Relaxed point defects in Cu2HfBr6 (R-3)

Each is one defect in a periodic cell, named by the atoms that it adds and removes. Nearby atoms may have rearranged, and its site needn't be the most stable one. Unless it was free, the lattice is the bulk crystal's, which may come from another functional.

One Cu vacancy (Br36Cu11Hf6, charge -1), loosely relaxed in r2SCAN:
53
Lattice="3.3796 9.7561 -6.3767 10.1389 1.9512 6.3767 10.1389 -1.9512 -6.3767" pbc="T T T"
Br 11.415 7.847 -11.205
Br 12.489 5.73 -7.953
Br 12.419 2.08 -7.897
Br 9.027 7.927 -7.935
Br 15.825 7.945 -7.938
Cu 10.138 5.848 -7.837
Cu 16.886 5.838 -7.848
Hf 13.567 3.957 -6.339
Hf 10.167 9.681 -6.334
Hf 16.825 9.765 -6.328
Cu 10.146 1.968 -4.92
Br 14.528 2.001 -4.869
Br 14.606 5.707 -4.891
Cu 6.775 7.82 -4.907
Cu 20.28 7.816 -4.918
Br 11.161 7.917 -4.889
Br 7.989 9.832 -4.864
Br 14.793 9.79 -4.871
Br 11.218 -0.141 -4.832
Br 7.784 2.051 -4.841
Br 11.406 3.949 -4.824
Br 18.163 3.935 -4.843
Br 4.641 3.951 -4.848
Br 7.857 5.718 -4.841
Br 4.409 7.892 -4.847
Br 17.928 7.899 -4.823
Br 8.866 -0.029 -1.571
Br 12.518 1.878 -1.566
Br 15.821 4.049 -1.56
Br 5.511 5.784 -1.572
Br 15.636 -0.052 -1.53
Br 5.732 1.819 -1.541
Cu 10.163 1.931 -1.462
Cu 16.885 1.931 -1.471
Br 19.251 1.861 -1.538
Br 9.057 4.033 -1.538
Br 12.267 5.816 -1.534
Br 19.021 5.796 -1.542
Br 9.116 7.702 -1.535
Br 15.868 7.71 -1.536
Br 12.413 9.896 -1.53
Cu 3.383 1.952 -1.439
Cu 13.515 7.813 -1.351
Hf 10.143 5.849 -0.006
Hf 16.903 5.855 -0.011
Cu 6.741 3.902 1.421
Br 7.849 1.816 1.535
Br 14.681 1.837 1.499
Cu 13.531 3.894 1.482
Br 11.173 4.002 1.546
Br 11.229 7.665 1.541
Br 12.245 1.903 4.82
Hf 10.144 1.951 6.366

One Br vacancy (Br35Cu12Hf6, charge +1), loosely relaxed in r2SCAN+rVV10:
53
Lattice="3.3365 9.6316 -6.1399 10.0094 1.9263 6.1399 10.0094 -1.9263 -6.1399" pbc="T T T"
Br 11.235 7.857 -10.772
Cu 16.755 5.799 -7.781
Br 8.924 7.816 -7.718
Br 12.286 2.123 -7.596
Br 8.904 3.822 -7.58
Br 15.581 7.851 -7.629
Hf 10.002 9.555 -6.19
Hf 10.032 -1.854 -6.104
Hf 6.763 3.873 -6.11
Hf 13.589 3.528 -5.871
Cu 20.182 7.703 -4.875
Br 11.344 3.979 -4.713
Br 14.476 5.667 -4.742
Br 10.976 7.634 -4.687
Br 17.789 7.693 -4.699
Br 11.195 -0.074 -4.591
Br 7.698 1.992 -4.591
Br 4.609 3.918 -4.582
Br 17.936 3.987 -4.627
Br 7.812 5.695 -4.582
Br 7.934 9.712 -4.606
Cu 10.05 1.991 -4.48
Cu 6.64 7.745 -4.46
Br 4.283 7.813 -4.548
Cu 13.298 7.753 -4.538
Br 14.648 9.674 -4.533
Br 14.561 1.79 -4.432
Cu 17.738 7.619 -2.251
Cu 13.151 7.74 -1.808
Cu 3.396 1.952 -1.668
Cu 9.96 1.898 -1.645
Cu 16.721 1.965 -1.598
Br 8.84 -0.17 -1.523
Br 15.504 -0.072 -1.472
Br 5.75 1.907 -1.484
Br 12.34 1.908 -1.496
Br 19.078 1.957 -1.504
Br 8.893 3.993 -1.522
Br 15.6 4.054 -1.528
Br 12.182 5.631 -1.548
Br 5.378 5.777 -1.536
Br 9.092 7.667 -1.524
Br 12.218 9.859 -1.52
Br 15.555 7.752 -1.342
Hf 13.345 0.067 -0.016
Hf 10.069 5.766 -0.004
Br 7.921 1.663 1.499
Br 14.507 1.793 1.529
Br 11.015 3.879 1.522
Br 11.234 7.547 1.497
Cu 13.37 3.864 1.684
Cu 6.995 3.783 1.765
Br 12.15 1.887 4.655

One interstitial Cu atom (Br36Cu13Hf6, charge +1), relaxed in r2SCAN+rVV10:
55
Lattice="3.3365 9.6316 -6.1399 10.0094 1.9263 6.1399 10.0094 -1.9263 -6.1399" pbc="T T T"
Br 11.25 7.832 -10.759
Cu 16.673 5.781 -7.797
Cu 10.035 5.858 -7.809
Br 12.209 2.066 -7.663
Br 12.381 5.734 -7.673
Br 15.533 7.843 -7.659
Br 8.823 7.856 -7.646
Hf 13.357 3.853 -6.131
Hf 10.006 9.632 -6.13
Hf 16.675 9.631 -6.134
Br 7.658 1.941 -4.661
Br 17.885 3.962 -4.655
Br 11.159 -0.135 -4.646
Br 14.337 1.97 -4.615
Br 4.614 3.836 -4.566
Br 11.224 3.949 -4.618
Br 7.832 5.606 -4.619
Br 14.494 5.655 -4.625
Br 10.977 7.729 -4.622
Cu 13.333 7.703 -4.562
Br 17.636 7.731 -4.614
Br 4.386 7.84 -4.594
Br 14.551 9.724 -4.616
Br 7.886 9.763 -4.608
Cu 10.02 1.929 -4.459
Cu 6.78 7.695 -4.479
Cu 19.983 7.795 -4.492
Cu 10.038 1.849 -1.661
Cu 3.342 1.928 -1.656
Cu 16.611 1.918 -1.688
Br 18.991 1.93 -1.561
Br 8.851 3.912 -1.568
Br 18.867 5.708 -1.57
Cu 13.346 7.713 -1.631
Br 8.779 -0.131 -1.526
Br 15.47 -0.127 -1.506
Br 5.697 1.893 -1.511
Br 12.383 1.905 -1.508
Br 15.542 4.014 -1.537
Br 5.46 5.677 -1.531
Br 12.134 5.683 -1.502
Br 9.025 7.649 -1.533
Br 15.704 7.676 -1.487
Br 12.192 9.767 -1.49
Hf 19.982 0.107 -0.071
Hf 9.93 5.692 -0.082
Hf 16.795 5.757 -0.072
Cu 13.35 7.688 0.979
Br 7.831 1.791 1.519
Br 14.511 1.783 1.518
Br 10.944 3.9 1.517
Br 11.036 7.581 1.549
Cu 6.681 3.844 1.655
Cu 13.28 3.776 1.68
Br 12.11 1.847 4.605

Hf in place of one Cu atom (Br36Cu11Hf7, charge +3), loosely relaxed in r2SCAN+rVV10:
54
Lattice="3.3365 9.6316 -6.1399 10.0094 1.9263 6.1399 10.0094 -1.9263 -6.1399" pbc="T T T"
Cu 16.689 5.814 -7.853
Cu 10.041 5.758 -7.821
Br 12.149 2.042 -7.749
Br 12.383 5.754 -7.712
Br 15.53 7.849 -7.676
Br 8.901 7.822 -7.605
Hf 13.251 3.787 -6.264
Hf 10.086 -1.795 -6.17
Hf 16.798 9.594 -6.238
Br 7.757 5.639 -4.76
Br 21.265 9.682 -4.766
Br 7.666 1.877 -4.67
Br 4.562 3.979 -4.687
Br 11.192 3.978 -4.679
Br 17.854 3.955 -4.671
Br 4.312 7.735 -4.692
Br 11.21 -0.13 -4.65
Br 14.287 2.068 -4.607
Br 14.428 5.826 -4.626
Cu 6.681 7.747 -4.593
Br 11.169 7.719 -4.627
Br 17.667 7.737 -4.634
Br 14.449 9.592 -4.605
Br 7.969 9.714 -4.623
Cu 10.041 1.934 -4.466
Cu 20.017 7.682 -4.548
Hf 13.341 7.706 -3.221
Br 19.061 1.827 -1.664
Cu 3.305 1.907 -1.745
Cu 16.697 1.963 -1.714
Br 8.918 4.022 -1.68
Br 8.772 -0.124 -1.581
Br 15.527 -0.105 -1.574
Cu 9.957 1.899 -1.636
Br 5.672 1.971 -1.582
Br 15.494 3.977 -1.553
Br 18.755 5.702 -1.647
Br 12.263 5.855 -1.645
Br 9.038 7.68 -1.596
Br 15.492 7.677 -1.628
Br 12.292 9.586 -1.648
Br 5.448 5.729 -1.483
Br 12.321 1.864 -1.442
Hf 6.642 0.124 -0.127
Hf 9.856 5.772 -0.05
Cu 13.367 7.772 -0.091
Hf 16.773 5.634 -0.018
Br 7.848 1.816 1.441
Br 11.03 3.943 1.359
Br 11.184 7.561 1.416
Cu 13.398 3.849 1.532
Br 14.429 1.739 1.553
Cu 6.625 3.819 1.594
Br 12.156 1.789 4.572

One Cu vacancy (Br36Cu11Hf6, charge -1), loosely relaxed in r2SCAN+rVV10:
53
Lattice="3.3365 9.6316 -6.1399 10.0094 1.9263 6.1399 10.0094 -1.9263 -6.1399" pbc="T T T"
Br 11.236 7.796 -10.759
Cu 10.005 5.78 -7.815
Cu 16.68 5.776 -7.813
Br 12.355 5.72 -7.706
Br 8.856 7.831 -7.676
Br 15.555 7.841 -7.695
Br 12.212 2.057 -7.646
Hf 13.398 3.918 -6.101
Hf 10.05 9.555 -6.095
Hf 16.599 9.637 -6.094
Br 14.438 5.683 -4.675
Br 11.051 7.771 -4.677
Br 14.553 9.663 -4.662
Br 11.147 -0.142 -4.63
Br 14.329 1.941 -4.649
Br 7.659 1.969 -4.636
Br 4.555 3.942 -4.631
Br 11.222 3.945 -4.619
Br 17.897 3.949 -4.633
Br 7.827 5.641 -4.631
Br 4.329 7.744 -4.642
Br 17.675 7.738 -4.621
Br 7.873 9.735 -4.644
Cu 10.02 1.928 -4.473
Cu 6.692 7.705 -4.464
Cu 20.023 7.706 -4.472
Cu 10.021 1.925 -1.671
Cu 16.658 1.916 -1.673
Br 8.79 -0.076 -1.565
Cu 3.343 1.931 -1.648
Br 15.55 4.004 -1.552
Br 15.455 -0.092 -1.512
Br 5.692 1.853 -1.514
Br 12.373 1.902 -1.544
Br 19.023 1.896 -1.521
Br 8.867 3.986 -1.52
Br 5.473 5.673 -1.547
Br 12.13 5.675 -1.525
Br 18.808 5.676 -1.529
Br 9.035 7.659 -1.526
Br 15.694 7.662 -1.516
Br 12.213 9.751 -1.519
Cu 13.342 7.687 -1.402
Hf 10.015 5.774 -0.009
Hf 16.686 5.782 -0.016
Br 7.818 1.802 1.513
Br 14.52 1.811 1.483
Br 10.99 3.891 1.516
Br 11.152 7.565 1.52
Cu 13.347 3.843 1.697
Cu 6.668 3.854 1.664
Br 12.118 1.83 4.59
Hf 10.008 1.926 6.116
